Relaxed structures: amorphous Sb37Ge30Se33

A learned potential made each cell by melting and quenching, and DFT then relaxed it at 0 K.

A cell of the glass, with its volume free (Ge29Sb36Se32), relaxed in r2SCAN+rVV10:
97
Lattice="14.1217 0 0 0 14.1217 0 0 0 14.1217" pbc="T T T"
Se 3.48 1.003 0.337
Se 5.772 3.837 0.337
Sb 11.092 2.013 0.546
Se 14.084 13.772 0.626
Ge 11.995 12.73 0.959
Se 7.517 0.43 1.088
Se 12.401 10.395 1.141
Sb 9.157 5.579 1.442
Ge 2.712 9.454 1.403
Ge 5.952 11.424 1.736
Sb 5.391 1.823 1.924
Se 5.139 8.886 1.954
Sb 2.97 5.153 2.092
Se 8.339 10.824 2.163
Ge 10.812 3.762 2.519
Sb 1.076 3.02 2.563
Ge 1.783 7.459 2.681
Sb 13.262 7.482 3.047
Se 9.869 7.585 2.99
Ge 10.884 13.509 3.029
Se 2.863 13.15 3.054
Ge 8.674 0.516 3.186
Sb 7.13 4.507 3.401
Ge 2.065 10.969 3.359
Sb 13.489 10.498 3.492
Se 12.663 0.91 3.613
Sb 13.06 4.564 3.731
Ge 9.102 2.818 4.02
Ge 6.07 8.252 4.168
Ge 8.139 6.786 4.388
Ge 7.99 11.263 4.437
Se 2.864 2.243 4.56
Ge 11.509 11.858 4.75
Se 7.319 13.518 4.806
Ge 2.55 7.674 5.01
Ge 1.844 14.099 5.098
Se 4.697 6.734 5.458
Se 6.1 10.236 5.506
Se 13.113 7.614 5.738
Ge 2.135 10.048 5.696
Se 9.844 10.396 5.664
Ge 12.081 1.039 5.941
Sb 6.05 2.916 6.304
Sb 0.991 5.955 6.384
Sb 9.999 2.762 6.543
Ge 12.635 4.355 6.576
Se 8.905 6.702 6.585
Se 3.96 13.698 6.557
Se 12.429 12.899 6.682
Se 13.829 2.259 6.995
Sb 3.282 3.455 6.995
Sb 13.991 9.951 7.113
Ge 3.352 11.508 7.319
Se 9.135 0.608 7.828
Sb 7.697 4.687 7.999
Ge 6.806 1.158 8.28
Sb 2.321 1.059 8.528
Sb 1.647 7.574 8.645
Se 1.343 12.016 8.632
Sb 11.787 8.05 8.938
Sb 5.874 6.694 9.056
Ge 4.815 11.179 9.303
Sb 7.038 9.663 9.445
Sb 3.42 5.372 9.52
Se 10.587 12.01 9.505
Ge 5.793 13.434 9.705
Sb 11.501 3.5 9.915
Se 6.871 2.768 10.107
Sb 13.691 6.244 10.112
Se 1.465 2.994 10.446
Se 3.982 0.672 10.459
Sb 9.521 7.182 10.526
Sb 2.468 10.519 10.631
Sb 9.333 1.658 10.836
Ge 8.771 11.194 10.86
Sb 12.566 9.889 11.024
Se 13.554 14.077 10.956
Ge 11.159 13.726 11.168
Ge 13.506 2.389 11.378
Sb 6.59 5.665 11.721
Ge 10.579 5.098 11.863
Sb 7.46 13.355 11.857
Ge 3.965 6.193 12.014
Ge 6.171 9.258 12.034
Se 3.881 8.566 12.413
Sb 10.09 9.339 12.442
Sb 14.065 7.759 12.547
Se 2.454 12.142 12.635
Sb 3.951 2.957 12.774
Ge 0.033 12.167 12.858
Sb 9.007 3.361 13.201
Se 5.986 11.372 13.229
Se 7.348 7.606 13.297
Se 10.423 12.66 13.285
Sb 2.083 5.1 13.516
Sb 12.153 5.993 13.807
Sb 13.479 3.411 13.95

A cell of the glass, with its volume free (Ge31Sb38Se34), relaxed in r2SCAN+rVV10:
103
Lattice="14.3352 0 0 0 14.3352 0 0 0 14.3352" pbc="T T T"
Se 11.578 13.257 0.525
Sb 6.758 6.968 0.622
Se 10.659 7.962 0.63
Ge 13.922 9.901 0.673
Ge 4.165 7.116 0.868
Se 0.227 7.527 0.896
Sb 12.716 3.525 1.038
Ge 3.542 4.771 1.038
Se 3.395 11.305 1.147
Sb 5.924 3.551 1.275
Sb 7.69 11.317 1.306
Ge 10.024 3.867 1.444
Ge 1.053 11.79 1.536
Ge 2.24 1.516 1.646
Se 9.11 1.649 1.606
Ge 11.71 9.788 1.797
Se 4.67 1.234 1.887
Ge 10.267 11.824 1.948
Sb 1.523 4.213 2.651
Sb 12.544 1.092 2.797
Sb 7.693 8.685 2.755
Se 3.581 7.685 3.103
Sb 6.884 13.619 3.165
Ge 0.491 6.69 3.297
Sb 9.233 5.442 3.521
Se 12.594 5.596 3.481
Sb 0.802 14.159 3.454
Sb 5.185 9.668 3.753
Sb 6.577 4.426 3.938
Se 11.971 9.033 4.114
Se 1.442 10.25 4.094
Sb 10.718 13.132 4.25
Ge 12.508 3.318 4.431
Ge 7.226 1.864 4.545
Sb 4.409 13.393 4.733
Sb 3.293 3.516 4.846
Ge 0.055 8.438 5.113
Ge 0.263 12.026 5.207
Ge 8.282 12.584 5.199
Ge 10.316 3.859 5.458
Ge 1.404 1.717 5.564
Se 8.4 10.237 5.566
Sb 12.083 11.131 5.775
Se 9.14 1.881 6.06
Se 7.589 6.879 6.107
Se 14.027 3.28 6.29
Sb 5.417 1.228 6.431
Sb 6.159 9.142 6.498
Se 2.674 7.497 6.551
Se 5.141 11.98 6.913
Se 12.735 13.907 6.932
Ge 2.913 5.108 6.995
Ge 7.023 13.509 7.11
Se 1.621 12.179 7.226
Se 12.785 6.192 7.311
Ge 10.65 5.132 7.634
Se 2.321 1.457 7.847
Se 5.123 4.831 7.922
Ge 8.915 6.871 8.072
Sb 12.374 1.794 8.315
Se 14.137 9.521 8.323
Sb 10.171 9.146 8.61
Ge 1.851 8.312 8.662
Ge 12.5 7.901 8.926
Sb 14.114 12.812 8.959
Sb 1.453 4.287 9.125
Ge 0.45 1.063 9.372
Se 3.348 9.864 9.633
Sb 7.975 13.54 9.618
Sb 10.64 12.401 9.654
Ge 4.1 3.698 9.783
Se 11.055 4.179 9.843
Ge 9.305 2.309 9.877
Se 7.518 6.156 9.881
Sb 5.835 1.576 10.027
Sb 4.035 13.581 10.2
Se 1.417 6.658 10.275
Se 11.287 0.49 10.577
Sb 6.217 11.661 10.829
Sb 4.613 7.586 11.182
Ge 10.144 8.742 11.247
Sb 1.726 11.336 11.557
Sb 12.583 7.654 11.652
Se 5 4.908 11.837
Ge 8.514 6.997 11.917
Sb 0.138 1.603 12.03
Se 8.335 3.029 12.054
Sb 10.264 11.245 12.286
Se 0.784 4.105 12.371
Sb 13.373 10.31 12.375
Sb 6.724 8.803 12.798
Se 4.088 13.746 12.842
Sb 6.066 1.291 12.893
Sb 7.716 13.024 12.99
Sb 3.213 3.413 13.113
Sb 9.969 4.791 13.125
Se 11.699 2.413 13.197
Ge 3.861 10.609 13.193
Se 2.97 8.113 13.251
Ge 2.021 0.511 13.621
Se 0.51 12.93 13.599
Ge 9.967 0.624 13.847
Ge 12.446 6.398 14.249

A cell of the glass, with its volume free (Ge29Sb36Se32), relaxed in r2SCAN+rVV10:
97
Lattice="14.0902 0 0 0 14.0902 0 0 0 14.0902" pbc="T T T"
Sb 0.563 2.636 0.022
Sb 3.504 12.241 0.199
Ge 5.641 6.667 0.282
Sb 12.606 13.326 0.565
Sb 2.684 4.459 0.779
Sb 10.25 9.338 0.826
Sb 5.894 13.786 1.207
Sb 6.431 4.307 1.381
Ge 9.176 11.761 1.356
Sb 4.518 9.941 1.639
Sb 8.912 5.791 1.663
Sb 1.164 12.702 2
Ge 1.368 1.246 2.178
Sb 6.872 7.891 2.344
Sb 3.801 2.296 2.401
Se 11.354 3.151 2.444
Se 10.874 13.026 2.554
Sb 11.878 8.049 2.841
Se 7.133 12.034 2.776
Se 0.414 5.008 2.952
Se 0.814 9.157 2.964
Se 7.851 1.747 3.071
Se 3.335 6.82 3.334
Ge 5.579 6.084 4.05
Ge 9.609 3.017 4.087
Sb 12.95 10.403 4.135
Sb 3.108 9.683 4.166
Ge 0.209 1.75 4.334
Ge 12.815 3.817 4.27
Se 3.286 12.332 4.584
Ge 2.044 5.295 4.683
Sb 8.896 5.555 4.68
Sb 8.588 13.927 4.715
Se 8.752 9.311 4.779
Sb 3.864 3.337 5.098
Se 13.293 13.788 5.132
Sb 11.565 6.395 5.321
Se 10.321 1.582 5.809
Ge 6.562 9.878 5.894
Se 6.38 0.5 6.044
Se 1.902 1.848 6.017
Se 5.552 7.559 6.165
Se 13.549 9.47 6.542
Se 0.975 6.481 6.583
Se 10.625 11.939 6.805
Ge 2.631 12.175 6.839
Ge 9.748 9.715 6.907
Ge 7.281 6.074 6.992
Ge 0.338 13.156 7.104
Se 12.445 3.702 7.374
Se 3.11 9.9 7.637
Ge 12.795 11.438 7.688
Sb 7.832 2.949 7.943
Se 5.752 4.487 7.9
Sb 11.157 7.785 8.056
Se 7.693 9.785 8.209
Sb 6.854 13.161 8.19
Ge 0.146 5.027 8.341
Ge 4.166 13.107 8.494
Se 4.057 1.455 8.641
Ge 0.216 0.618 9.026
Ge 12.386 2.102 9.121
Se 2.275 4.269 9.13
Sb 8.528 7.206 9.072
Se 10.413 0.735 9.163
Se 9.192 4.417 9.795
Sb 6.45 1.365 9.927
Ge 2.011 2.037 9.99
Ge 2.616 10.155 9.978
Ge 12.92 11.244 10.113
Se 4.948 7.032 10.481
Sb 0.214 9.062 10.51
Se 3.048 12.473 10.54
Ge 13.283 5.486 10.671
Se 12.869 3.129 11.224
Sb 10.582 11.128 11.308
Sb 13.727 13.501 11.338
Ge 10.987 13.784 11.287
Se 7.192 12.547 11.366
Ge 4.176 9.023 11.553
Ge 6.364 10.292 11.643
Ge 8.022 4.604 11.932
Sb 8.403 8.627 11.896
Sb 11.415 7.014 11.96
Se 1.113 5.917 12.083
Ge 6.68 6.677 12.143
Sb 4.119 3.834 12.356
Sb 2.663 1.404 12.535
Se 9.649 0.805 12.975
Sb 6.61 2.638 13.126
Sb 10.277 4.75 13.327
Sb 0.336 9.663 13.316
Ge 12.027 10.885 13.614
Ge 8.029 13.124 13.61
Sb 13.551 6.964 13.933
Se 6.977 10.001 13.935
Sb 3.305 8.005 13.983

A cell of the glass, with its volume free (Ge31Sb38Se34), relaxed in r2SCAN+rVV10:
103
Lattice="14.405 0 0 0 14.405 0 0 0 14.405" pbc="T T T"
Sb 1.845 0.845 0.224
Sb 8.858 7.665 0.18
Ge 9.289 14.307 0.39
Ge 8.054 2.045 1.022
Sb 7.793 10.238 1.131
Sb 11.731 3.433 1.219
Se 3.648 9.248 1.227
Se 5.942 13.043 1.34
Se 11.934 7.796 1.471
Sb 12.527 11.926 1.716
Se 13.848 14.286 1.706
Ge 9.771 12.295 1.848
Sb 5.611 5.841 1.924
Sb 2.349 11.328 2.198
Ge 6.237 0.89 2.338
Sb 13.29 5.688 2.27
Se 3.913 1.327 2.572
Sb 8.37 6.323 2.699
Sb 9.347 3.571 2.827
Ge 4.858 8.075 3.247
Se 0.911 8.866 3.403
Sb 5.119 12.076 3.643
Se 2.726 4.835 3.803
Sb 6.866 9.773 3.808
Ge 14.38 0.094 4.044
Se 9.327 13.297 4.007
Se 6.248 3.587 4.192
Ge 7.042 13.959 4.27
Se 0.5 2.352 4.383
Se 11.857 5.692 4.454
Ge 3.878 2.8 4.624
Sb 13.186 9.863 4.58
Ge 2.833 8.138 4.729
Se 1.659 13.177 5.135
Se 12.477 13.605 5.135
Se 5.514 6.641 5.632
Ge 12.713 7.54 5.722
Ge 3.003 5.918 5.97
Sb 11.469 2.409 6.158
Se 3.602 9.992 6.184
Sb 7.563 3.371 6.433
Se 8.775 5.694 6.384
Se 7.187 0.249 6.521
Ge 14.203 12.881 6.701
Sb 14.217 2.8 6.968
Se 0.156 6.729 7.023
Ge 13.982 10.452 7.064
Se 10.84 8.187 7.151
Ge 4.994 8.294 7.232
Sb 6.96 12.016 7.271
Sb 3.307 3.352 7.649
Ge 10.513 4.537 7.594
Sb 9.899 12.215 7.619
Sb 4.024 0.497 7.802
Ge 1.296 8.773 8.131
Ge 14.396 0.401 8.243
Sb 10.331 0.699 8.17
Ge 11.76 10.203 8.183
Se 5.767 3.977 8.258
Se 6.959 9.165 8.293
Se 3.824 7.229 8.977
Sb 12.052 6.154 9.139
Sb 9.033 3.341 9.49
Sb 2.078 13.897 9.608
Ge 6.061 12.536 9.726
Se 13.232 3.898 9.861
Sb 12.464 0.182 10.071
Sb 5.773 0.744 10.103
Sb 7.695 5.879 10.194
Sb 2.315 4.228 10.315
Sb 3.949 10.946 10.275
Se 10.069 12.289 10.302
Se -0.001 8.199 10.376
Sb 5.693 8.618 10.609
Ge 12.799 10.035 10.564
Ge 11.391 2.638 10.774
Ge 2.095 1.659 11.168
Ge 7.923 11.968 11.235
Ge 8.331 1.23 11.372
Sb 10.159 6.383 11.535
Sb 14.04 12.236 11.681
Ge 1.612 9.415 11.833
Se 7.857 9.765 12.018
Ge 4.306 3.999 12.123
Se 3.02 7.351 12.225
Se 11.431 9.113 12.405
Ge 6.519 5.107 12.471
Sb 4.366 1.334 12.597
Se 0.215 1.46 12.66
Sb 4.612 11.96 12.871
Sb 10.487 3.939 13.042
Se 7.642 13.695 13.02
Ge 7.907 3.06 13.14
Se 13.901 5.786 13.226
Sb 11.672 12.237 13.359
Se 11.326 0.43 13.662
Ge 13.025 7.932 13.767
Sb 2.011 12.439 13.937
Ge 6.282 7.104 14.026
Se 0.424 9.39 14.045
Ge 5.531 9.629 14.032
Se 3.07 4.187 14.21
Sb 1.85 6.524 14.342

A cell of the glass, with its volume free (Ge29Sb36Se32), relaxed in r2SCAN+rVV10:
97
Lattice="14.0847 0 0 0 14.0847 0 0 0 14.0847" pbc="T T T"
Se 0.74 1.502 0.084
Se 5.001 7.257 0.179
Se 3.29 12.761 0.217
Sb 12.332 4.198 0.333
Ge 1.019 13.301 0.734
Sb 9.336 7.872 0.791
Ge 11.887 12.536 0.779
Sb 9.877 2.817 1.202
Ge 3.658 10.543 1.158
Se 1.722 9.189 1.401
Sb 7.01 0.126 1.542
Sb 11.924 6.774 1.603
Ge 11.239 0.598 1.845
Ge 3.823 3.004 1.793
Sb 6.537 3.024 1.994
Sb 1.838 4.81 2.152
Ge 0.584 2.443 2.333
Se 8.156 6.198 2.37
Ge 5.954 7.152 2.42
Se 7.957 10.706 2.447
Se 12.427 11.323 2.769
Ge 9.203 0.012 3.121
Sb 0.418 12.816 3.338
Se 2.595 1.574 3.406
Ge 12.991 0.98 3.503
Ge 6.31 9.367 3.518
Sb 4.971 13.62 3.527
Sb 4.043 10.818 3.816
Sb 4.545 5.761 4.209
Se 10.337 3.791 4.266
Se 10.952 8.339 4.38
Ge 8.931 11.89 4.367
Se 0.804 7.635 4.674
Ge 9.018 1.816 4.812
Sb 6.53 2.668 4.838
Sb 13.697 5.215 4.842
Ge 3.179 8.06 4.903
Ge 9.429 9.739 5.621
Sb 6.576 12.55 5.576
Se 7.226 8.686 5.672
Sb 12.721 2.063 5.947
Sb 13.812 10.257 5.914
Ge 11.579 6.571 5.972
Sb 6.798 5.228 6.146
Ge 9.567 5.015 6.221
Sb 0.809 0.363 6.829
Ge 5.049 10.639 6.756
Ge 10.255 1.411 6.896
Se 4.14 2.248 7.016
Se 12.074 11.99 6.995
Ge 0.805 4.691 7.204
Se 3.336 12.361 7.418
Se 6.846 0.199 7.485
Sb 3.161 8.339 7.722
Ge 1.706 10.635 7.724
Sb 12.651 8.24 7.768
Ge 1.985 2.588 7.855
Sb 9.18 13.198 7.883
Sb 10.478 10.232 8.027
Se 9.54 3.374 8.083
Ge 0.961 6.908 8.237
Ge 5.801 3.545 8.32
Se 12.821 4.216 8.462
Se 4.429 5.552 8.882
Se 6.474 10.597 8.883
Se 8.305 6.799 9.067
Ge 0.414 13.579 9.333
Ge 4.847 8.999 9.85
Se 0.634 11.234 9.823
Se 12.383 0.392 10.131
Sb 5.209 12.664 10.13
Se 5.908 2.114 10.361
Ge 1.85 2.587 10.353
Sb 6.079 6.634 10.533
Sb 13.221 2.793 10.661
Sb 0.305 6.089 10.677
Sb 12.349 8.128 10.723
Sb 9.203 13.651 10.759
Se 2.099 0.271 10.882
Ge 9.667 7.601 10.894
Sb 10.658 11.233 11.443
Se 1.736 8.17 11.508
Se 8.607 9.647 11.496
Sb 3.679 10.609 11.663
Sb 10.934 4.424 11.899
Sb 3.134 4.234 12.039
Se 7.031 12.817 11.975
Sb 6.453 3.539 12.453
Sb 9.137 2.246 12.594
Se 8.94 6.25 12.792
Se 13.643 12.187 13.3
Sb 4.058 1.93 13.434
Ge 1.009 5.052 13.675
Ge 1.058 7.622 13.747
Sb 5.684 9.743 13.689
Se 12.79 8.365 13.823
Se 9.947 11.597 13.944

A cell of the glass, with its volume free (Ge31Sb38Se34), relaxed in r2SCAN+rVV10:
103
Lattice="14.4564 0 0 0 14.4564 0 0 0 14.4564" pbc="T T T"
Sb 9.306 13.791 0.051
Ge 4.701 3.996 0.376
Sb 6.177 7.881 0.406
Se 10.975 11.835 0.506
Ge 8.479 2.252 0.678
Sb 14.111 0.49 0.813
Sb 8.661 6.328 0.794
Sb 12.998 3.182 0.943
Se 14.325 10.196 0.928
Se 5.528 0.348 1.083
Ge 4.196 6.278 1.103
Sb 1.515 6.832 1.146
Se 2.137 0.893 1.432
Se 7.684 10.961 1.633
Ge 6.235 2.587 1.659
Sb 3.899 12.125 1.947
Sb 1.061 4.163 1.991
Ge 12.164 7.4 2.408
Se 9.78 2.996 2.609
Se 10.155 8.69 2.639
Se 4.073 9.657 2.642
Ge 7.786 13.321 2.724
Ge 13.895 9.09 2.985
Sb 6.576 9.175 3.223
Ge 8.403 4.869 3.261
Se 4.689 6.182 3.43
Ge 3.628 3.885 3.808
Se 12.124 5.481 3.857
Sb 1.644 7.844 3.858
Se 5.38 12.935 4.019
Se 13.026 11.013 4.138
Sb 6.326 3.365 4.185
Se 9.7 12.525 4.207
Ge 10.724 10.332 4.389
Sb 11.801 0.441 4.693
Se 13.751 2.19 4.924
Sb 0.183 5.624 5.093
Sb 7.664 0.95 5.185
Sb 9.841 6.304 5.235
Ge 6.296 10.995 5.276
Se 3.623 1.169 5.797
Se 2.961 4.878 5.965
Se 10.121 9.575 6.5
Se 4.522 9.969 6.477
Sb 1.521 13.089 6.574
Sb 10.046 1.634 6.68
Se 14.121 7.672 6.667
Sb 7.751 12.787 6.797
Se 7.449 7.307 6.927
Ge 12.291 13.368 6.924
Ge 10.331 4.285 7.046
Sb 13.833 11.156 7.193
Ge 2.604 2.863 7.254
Sb 6.555 4.817 7.26
Sb 5.689 1.356 7.378
Sb 14.249 2.725 7.402
Ge 3.631 11.821 7.672
Sb 10.179 12.436 8.398
Ge 13.393 0.458 8.547
Ge 12.421 4.426 8.474
Ge 13.078 6.802 8.612
Se 3.323 6.87 8.595
Sb 5.671 13.272 8.758
Ge 8.723 7.055 9.009
Sb 10.996 8.542 9.077
Sb 1.499 14.392 9.121
Sb 8.673 4.357 9.164
Ge 4.749 5.026 9.169
Se 2.842 10.538 9.523
Ge 3.57 2.808 9.633
Sb 9.283 0.44 9.682
Se 13.547 11.304 9.857
Ge 11.816 1.12 10.302
Se 1.369 3.838 10.267
Ge 1.978 6.144 10.357
Ge 1.274 12.072 10.433
Se 14.439 7.415 10.55
Se 5.995 9.649 10.685
Sb 11.627 3.73 10.988
Ge 7.362 7.726 11.025
Sb 9.689 10.956 11.186
Ge 5.627 5.906 11.28
Se 11.142 7.534 11.62
Se 6.258 1.882 11.936
Sb 8.137 13.232 11.888
Se 4.219 13.178 12.182
Ge 12.367 14.145 12.196
Se 3.447 6.37 12.3
Se 0.158 0.449 12.671
Sb 12.126 11.473 12.702
Ge 6.161 4.09 12.864
Sb 9.123 8.589 12.876
Sb 13.732 4.524 12.971
Se 2.827 9.665 12.954
Ge 5.202 9.685 12.967
Sb 1.949 12.182 13.09
Ge 4.409 0.945 13.324
Se 8.547 4.304 13.549
Se 11.169 1.005 13.815
Ge 0.083 8.348 13.768
Sb 2.403 2.859 14.136
Sb 12.238 6.799 14.216
Sb 5.963 11.948 14.221
